Relaxed structures from a DFT study of RuCp2 adsorbed on Ru(0001)

They can include metastable forms and reference structures, such as a clean host or a free molecule. Learned potentials proposed many of the starting structures, and made any amorphous part.

A slab (C10H10Ru101), relaxed in rev-vdW-DF2 with the first 50 atoms held:
121
Lattice="13.5531 0 0 -6.7765 11.7373 0 0 0 25" pbc="T T F"
Ru 0 1.565 6
Ru 2.711 1.565 6
Ru 5.421 1.565 6
Ru 8.132 1.565 6
Ru 10.842 1.565 6
Ru -1.355 3.912 6
Ru 1.355 3.912 6
Ru 4.066 3.912 6
Ru 6.777 3.912 6
Ru 9.487 3.912 6
Ru -2.711 6.26 6
Ru 0 6.26 6
Ru 2.711 6.26 6
Ru 5.421 6.26 6
Ru 8.132 6.26 6
Ru -4.066 8.607 6
Ru -1.355 8.607 6
Ru 1.355 8.607 6
Ru 4.066 8.607 6
Ru 6.776 8.607 6
Ru -5.421 10.955 6
Ru -2.711 10.955 6
Ru 0 10.955 6
Ru 2.711 10.955 6
Ru 5.421 10.955 6
Ru 1.355 0.782 8.138
Ru 4.066 0.782 8.138
Ru 6.777 0.782 8.138
Ru 9.487 0.782 8.138
Ru 12.198 0.782 8.138
Ru 0 3.13 8.138
Ru 2.711 3.13 8.138
Ru 5.421 3.13 8.138
Ru 8.132 3.13 8.138
Ru 10.843 3.13 8.138
Ru -1.355 5.477 8.138
Ru 1.355 5.477 8.138
Ru 4.066 5.477 8.138
Ru 6.777 5.477 8.138
Ru 9.487 5.477 8.138
Ru -2.711 7.825 8.138
Ru 0 7.825 8.138
Ru 2.711 7.825 8.138
Ru 5.421 7.825 8.138
Ru 8.132 7.825 8.138
Ru -4.066 10.172 8.138
Ru -1.355 10.172 8.138
Ru 1.355 10.172 8.138
Ru 4.066 10.172 8.138
Ru 6.777 10.172 8.138
Ru -0.002 1.565 10.281
Ru 2.709 1.569 10.271
Ru 5.42 1.566 10.28
Ru 8.135 1.569 10.282
Ru 10.836 1.567 10.282
Ru -1.358 3.913 10.275
Ru 1.357 3.912 10.272
Ru 4.063 3.913 10.273
Ru 6.777 3.914 10.275
Ru 9.486 3.916 10.268
Ru -2.713 6.262 10.275
Ru -0.002 6.262 10.275
Ru 2.71 6.261 10.283
Ru 5.422 6.261 10.276
Ru 8.132 6.261 10.275
Ru -4.067 8.607 10.275
Ru -1.359 8.606 10.267
Ru 1.351 8.607 10.278
Ru 4.068 8.606 10.277
Ru 6.777 8.606 10.267
Ru -5.422 10.954 10.275
Ru -2.713 10.954 10.275
Ru -0.001 10.953 10.28
Ru 2.71 10.958 10.272
Ru 5.419 10.953 10.281
Ru 1.355 0.779 12.342
Ru 4.066 0.78 12.341
Ru 6.727 0.817 12.324
Ru 12.245 0.814 12.325
Ru -0.003 3.133 12.342
Ru 2.711 3.13 12.339
Ru 5.424 3.132 12.342
Ru 8.127 3.156 12.339
Ru 10.845 3.155 12.337
Ru -1.354 5.477 12.34
Ru 1.351 5.479 12.342
Ru 4.069 5.479 12.343
Ru 6.776 5.478 12.341
Ru 9.488 5.478 12.344
Ru -2.709 7.826 12.345
Ru -0.024 7.806 12.336
Ru 2.713 7.767 12.331
Ru 5.445 7.805 12.337
Ru 8.129 7.827 12.345
Ru -4.066 10.173 12.341
Ru -1.382 10.168 12.334
Ru 6.802 10.167 12.334
Ru 9.487 0.806 12.39
Ru 1.334 10.166 12.357
Ru 4.087 10.166 12.363
C 2.743 9.69 14.639
C 8.73 0.179 14.725
C 10.187 0.219 14.735
C 1.535 10.514 14.685
C 3.903 10.578 14.698
H 2.771 8.604 14.75
H 8.065 1.025 14.888
H 10.801 1.099 14.909
H 0.524 10.149 14.86
H 4.932 10.27 14.881
Ru 2.7 10.86 16.52
H 2.536 8.498 18.244
C 2.61 9.582 18.28
H 4.833 9.938 18.29
H 0.456 10.24 18.29
C 3.825 10.344 18.31
C 1.511 10.504 18.309
C 8.822 0.094 18.354
H 10.952 0.829 18.383
H 8.244 1.015 18.378
C 3.478 11.733 18.355

A slab (C10H10Ru101), relaxed in rev-vdW-DF2 with the first 50 atoms held:
121
Lattice="13.5531 0 0 -6.7765 11.7373 0 0 0 25" pbc="T T F"
Ru 0 1.565 6
Ru 2.711 1.565 6
Ru 5.421 1.565 6
Ru 8.132 1.565 6
Ru 10.842 1.565 6
Ru -1.355 3.912 6
Ru 1.355 3.912 6
Ru 4.066 3.912 6
Ru 6.777 3.912 6
Ru 9.487 3.912 6
Ru -2.711 6.26 6
Ru 0 6.26 6
Ru 2.711 6.26 6
Ru 5.421 6.26 6
Ru 8.132 6.26 6
Ru -4.066 8.607 6
Ru -1.355 8.607 6
Ru 1.355 8.607 6
Ru 4.066 8.607 6
Ru 6.776 8.607 6
Ru -5.421 10.955 6
Ru -2.711 10.955 6
Ru 0 10.955 6
Ru 2.711 10.955 6
Ru 5.421 10.955 6
Ru 1.355 0.782 8.138
Ru 4.066 0.782 8.138
Ru 6.777 0.782 8.138
Ru 9.487 0.782 8.138
Ru 12.198 0.782 8.138
Ru 0 3.13 8.138
Ru 2.711 3.13 8.138
Ru 5.421 3.13 8.138
Ru 8.132 3.13 8.138
Ru 10.843 3.13 8.138
Ru -1.355 5.477 8.138
Ru 1.355 5.477 8.138
Ru 4.066 5.477 8.138
Ru 6.777 5.477 8.138
Ru 9.487 5.477 8.138
Ru -2.711 7.825 8.138
Ru 0 7.825 8.138
Ru 2.711 7.825 8.138
Ru 5.421 7.825 8.138
Ru 8.132 7.825 8.138
Ru -4.066 10.172 8.138
Ru -1.355 10.172 8.138
Ru 1.355 10.172 8.138
Ru 4.066 10.172 8.138
Ru 6.777 10.172 8.138
Ru -0.001 1.568 10.268
Ru 2.708 1.565 10.276
Ru 5.423 1.564 10.273
Ru 8.129 1.565 10.272
Ru 10.842 1.566 10.275
Ru -1.355 3.914 10.275
Ru 1.353 3.914 10.275
Ru 4.064 3.914 10.276
Ru 6.776 3.914 10.283
Ru 9.488 3.913 10.276
Ru -2.71 6.259 10.267
Ru -0.001 6.259 10.275
Ru 2.707 6.258 10.268
Ru 5.416 6.26 10.278
Ru 8.133 6.258 10.277
Ru -4.066 8.607 10.279
Ru -1.356 8.606 10.276
Ru 1.354 8.607 10.274
Ru 4.066 8.604 10.281
Ru 6.773 8.61 10.272
Ru -5.426 10.958 10.28
Ru -2.712 10.955 10.281
Ru -0.001 10.958 10.271
Ru 2.71 10.955 10.28
Ru 5.425 10.957 10.282
Ru 1.357 0.809 12.338
Ru 4.063 0.785 12.342
Ru 6.777 0.782 12.339
Ru 9.489 0.784 12.342
Ru 12.192 0.806 12.337
Ru 0 3.13 12.344
Ru 2.712 3.129 12.339
Ru 5.417 3.131 12.342
Ru 8.135 3.131 12.342
Ru 10.842 3.13 12.341
Ru 6.773 5.419 12.331
Ru -1.359 5.48 12.345
Ru 1.355 5.478 12.344
Ru 4.04 5.46 12.337
Ru 9.509 5.456 12.335
Ru -2.683 7.819 12.334
Ru 0 7.825 12.341
Ru 2.686 7.819 12.335
Ru -4.019 10.205 12.327
Ru -1.355 10.169 12.342
Ru 1.355 10.169 12.341
Ru 4.015 10.203 12.323
Ru 5.4 7.82 12.372
Ru 8.152 7.817 12.351
Ru 6.774 10.195 12.388
C 6.628 7.352 14.641
C 7.908 8.059 14.678
C 5.556 8.347 14.703
C 7.625 9.494 14.716
C 6.179 9.673 14.739
H 6.501 6.275 14.757
H 8.882 7.6 14.848
H 4.504 8.141 14.891
H -5.184 10.276 14.865
H 5.653 10.607 14.925
Ru 6.797 8.514 16.518
H 6.617 6.152 18.239
C 6.709 7.234 18.277
H 8.937 7.555 18.261
H 4.566 7.927 18.314
C 7.936 7.977 18.294
C 5.625 8.174 18.321
C 7.612 9.372 18.343
C 6.181 9.493 18.361
H -5.229 10.193 18.362
H 5.618 10.422 18.395

A slab (C10H10Ru101), relaxed in rev-vdW-DF2 with the first 50 atoms held:
121
Lattice="13.5531 0 0 -6.7765 11.7373 0 0 0 25" pbc="T T F"
Ru 0 1.565 6
Ru 2.711 1.565 6
Ru 5.421 1.565 6
Ru 8.132 1.565 6
Ru 10.842 1.565 6
Ru -1.355 3.912 6
Ru 1.355 3.912 6
Ru 4.066 3.912 6
Ru 6.777 3.912 6
Ru 9.487 3.912 6
Ru -2.711 6.26 6
Ru 0 6.26 6
Ru 2.711 6.26 6
Ru 5.421 6.26 6
Ru 8.132 6.26 6
Ru -4.066 8.607 6
Ru -1.355 8.607 6
Ru 1.355 8.607 6
Ru 4.066 8.607 6
Ru 6.776 8.607 6
Ru -5.421 10.955 6
Ru -2.711 10.955 6
Ru 0 10.955 6
Ru 2.711 10.955 6
Ru 5.421 10.955 6
Ru 1.355 0.782 8.138
Ru 4.066 0.782 8.138
Ru 6.777 0.782 8.138
Ru 9.487 0.782 8.138
Ru 12.198 0.782 8.138
Ru 0 3.13 8.138
Ru 2.711 3.13 8.138
Ru 5.421 3.13 8.138
Ru 8.132 3.13 8.138
Ru 10.843 3.13 8.138
Ru -1.355 5.477 8.138
Ru 1.355 5.477 8.138
Ru 4.066 5.477 8.138
Ru 6.777 5.477 8.138
Ru 9.487 5.477 8.138
Ru -2.711 7.825 8.138
Ru 0 7.825 8.138
Ru 2.711 7.825 8.138
Ru 5.421 7.825 8.138
Ru 8.132 7.825 8.138
Ru -4.066 10.172 8.138
Ru -1.355 10.172 8.138
Ru 1.355 10.172 8.138
Ru 4.066 10.172 8.138
Ru 6.777 10.172 8.138
Ru -0.004 1.564 10.267
Ru 2.707 1.564 10.278
Ru 5.424 1.565 10.278
Ru 8.132 1.564 10.268
Ru 10.842 1.564 10.275
Ru -1.357 3.912 10.275
Ru 1.353 3.912 10.279
Ru 4.066 3.915 10.272
Ru 6.774 3.909 10.282
Ru 9.486 3.912 10.275
Ru -2.712 6.263 10.271
Ru -0.001 6.261 10.281
Ru 2.713 6.265 10.28
Ru 5.415 6.262 10.282
Ru 8.13 6.26 10.28
Ru -4.064 8.607 10.272
Ru -1.359 8.607 10.272
Ru 1.356 8.609 10.275
Ru 4.064 8.611 10.268
Ru 6.774 8.608 10.275
Ru -5.423 10.957 10.276
Ru -2.711 10.956 10.283
Ru 0.001 10.956 10.276
Ru 2.711 10.957 10.275
Ru 5.419 10.957 10.275
Ru 4.07 0.725 12.33
Ru 1.333 0.763 12.335
Ru 6.8 0.764 12.338
Ru 9.485 0.785 12.344
Ru 12.2 0.784 12.345
Ru -0.028 3.126 12.334
Ru 8.156 3.125 12.335
Ru 10.843 3.131 12.341
Ru -1.356 5.475 12.341
Ru 1.306 5.513 12.325
Ru 6.825 5.508 12.324
Ru 9.487 5.474 12.342
Ru -2.71 7.825 12.339
Ru 0.002 7.827 12.342
Ru 8.129 7.827 12.341
Ru 2.706 7.853 12.338
Ru 5.425 7.85 12.336
Ru -4.07 10.174 12.342
Ru -1.352 10.174 12.343
Ru 1.355 10.173 12.341
Ru 4.067 10.173 12.344
Ru 6.778 10.172 12.34
Ru 2.69 3.122 12.353
Ru 5.442 3.124 12.372
Ru 4.068 5.501 12.387
C 4.2 2.674 14.657
C 2.924 3.388 14.678
C 5.276 3.661 14.711
C 3.214 4.822 14.697
C 4.664 4.993 14.727
H 4.321 1.597 14.78
H 2.476 5.609 14.844
H 1.947 2.937 14.851
H 6.327 3.451 14.9
H 5.194 5.924 14.912
Ru 4.027 3.865 16.518
H 4.267 1.543 18.286
C 4.143 2.622 18.302
H 1.907 2.877 18.27
C 2.895 3.328 18.299
H 6.265 3.38 18.336
C 5.199 3.594 18.332
C 3.177 4.733 18.324
C 4.603 4.897 18.345
H 2.442 5.533 18.325
H 5.137 5.844 18.362

A slab (C10H10Ru101), relaxed in rev-vdW-DF2 with the first 50 atoms held:
121
Lattice="13.5531 0 0 -6.7765 11.7373 0 0 0 25" pbc="T T F"
Ru 0 1.565 6
Ru 2.711 1.565 6
Ru 5.421 1.565 6
Ru 8.132 1.565 6
Ru 10.842 1.565 6
Ru -1.355 3.912 6
Ru 1.355 3.912 6
Ru 4.066 3.912 6
Ru 6.777 3.912 6
Ru 9.487 3.912 6
Ru -2.711 6.26 6
Ru 0 6.26 6
Ru 2.711 6.26 6
Ru 5.421 6.26 6
Ru 8.132 6.26 6
Ru -4.066 8.607 6
Ru -1.355 8.607 6
Ru 1.355 8.607 6
Ru 4.066 8.607 6
Ru 6.776 8.607 6
Ru -5.421 10.955 6
Ru -2.711 10.955 6
Ru 0 10.955 6
Ru 2.711 10.955 6
Ru 5.421 10.955 6
Ru 1.355 0.782 8.138
Ru 4.066 0.782 8.138
Ru 6.777 0.782 8.138
Ru 9.487 0.782 8.138
Ru 12.198 0.782 8.138
Ru 0 3.13 8.138
Ru 2.711 3.13 8.138
Ru 5.421 3.13 8.138
Ru 8.132 3.13 8.138
Ru 10.843 3.13 8.138
Ru -1.355 5.477 8.138
Ru 1.355 5.477 8.138
Ru 4.066 5.477 8.138
Ru 6.777 5.477 8.138
Ru 9.487 5.477 8.138
Ru -2.711 7.825 8.138
Ru 0 7.825 8.138
Ru 2.711 7.825 8.138
Ru 5.421 7.825 8.138
Ru 8.132 7.825 8.138
Ru -4.066 10.172 8.138
Ru -1.355 10.172 8.138
Ru 1.355 10.172 8.138
Ru 4.066 10.172 8.138
Ru 6.777 10.172 8.138
Ru 0.001 1.565 10.276
Ru 2.712 1.565 10.268
Ru 5.421 1.564 10.276
Ru 8.128 1.564 10.273
Ru 10.837 1.565 10.28
Ru -1.356 3.912 10.27
Ru 1.358 3.91 10.279
Ru 4.066 3.912 10.277
Ru 6.776 3.912 10.276
Ru 9.483 3.91 10.28
Ru -2.711 6.263 10.276
Ru -0.002 6.265 10.278
Ru 2.707 6.259 10.284
Ru 5.418 6.262 10.274
Ru 8.13 6.26 10.276
Ru -4.067 8.609 10.275
Ru -1.356 8.611 10.268
Ru 1.353 8.608 10.277
Ru 4.066 8.605 10.274
Ru 6.773 8.607 10.271
Ru -5.421 10.955 10.275
Ru -2.711 10.956 10.274
Ru -0.002 10.957 10.275
Ru 2.709 10.957 10.276
Ru 5.42 10.956 10.277
Ru 12.194 0.73 12.328
Ru 1.369 0.76 12.332
Ru 4.062 0.784 12.345
Ru 6.776 0.782 12.344
Ru 9.482 0.775 12.343
Ru 2.74 3.12 12.334
Ru 5.42 3.131 12.342
Ru 8.122 3.129 12.344
Ru 1.392 5.499 12.338
Ru 4.068 5.476 12.343
Ru 6.775 5.474 12.343
Ru 9.438 5.502 12.327
Ru -2.724 7.848 12.332
Ru 2.71 7.828 12.343
Ru 5.421 7.824 12.339
Ru 8.133 7.825 12.34
Ru 0.005 7.855 12.334
Ru -4.066 10.172 12.341
Ru -1.355 10.17 12.344
Ru 1.356 10.171 12.341
Ru 4.062 10.173 12.342
Ru 6.777 10.174 12.341
Ru 0.008 3.116 12.361
Ru 10.822 3.12 12.369
Ru -1.363 5.491 12.361
H 11.063 3.26 14.401
C -1.511 3.82 14.381
C -0.219 3.196 14.729
C -1.393 5.251 14.729
H -0.034 2.124 14.797
H -2.222 5.954 14.797
C 0.66 4.237 15.222
C -0.049 5.479 15.222
H 1.701 4.094 15.504
H 0.356 6.448 15.504
Ru -1.066 4.074 16.556
H 10.005 2.792 17.472
C 10.918 3.249 17.846
H 12.342 1.51 17.965
H 10.353 5.418 18.047
C -1.399 2.572 18.106
C -2.45 4.638 18.148
C -0.45 3.54 18.573
C -1.101 4.819 18.599
H 0.579 3.339 18.859
H -0.654 5.759 18.91
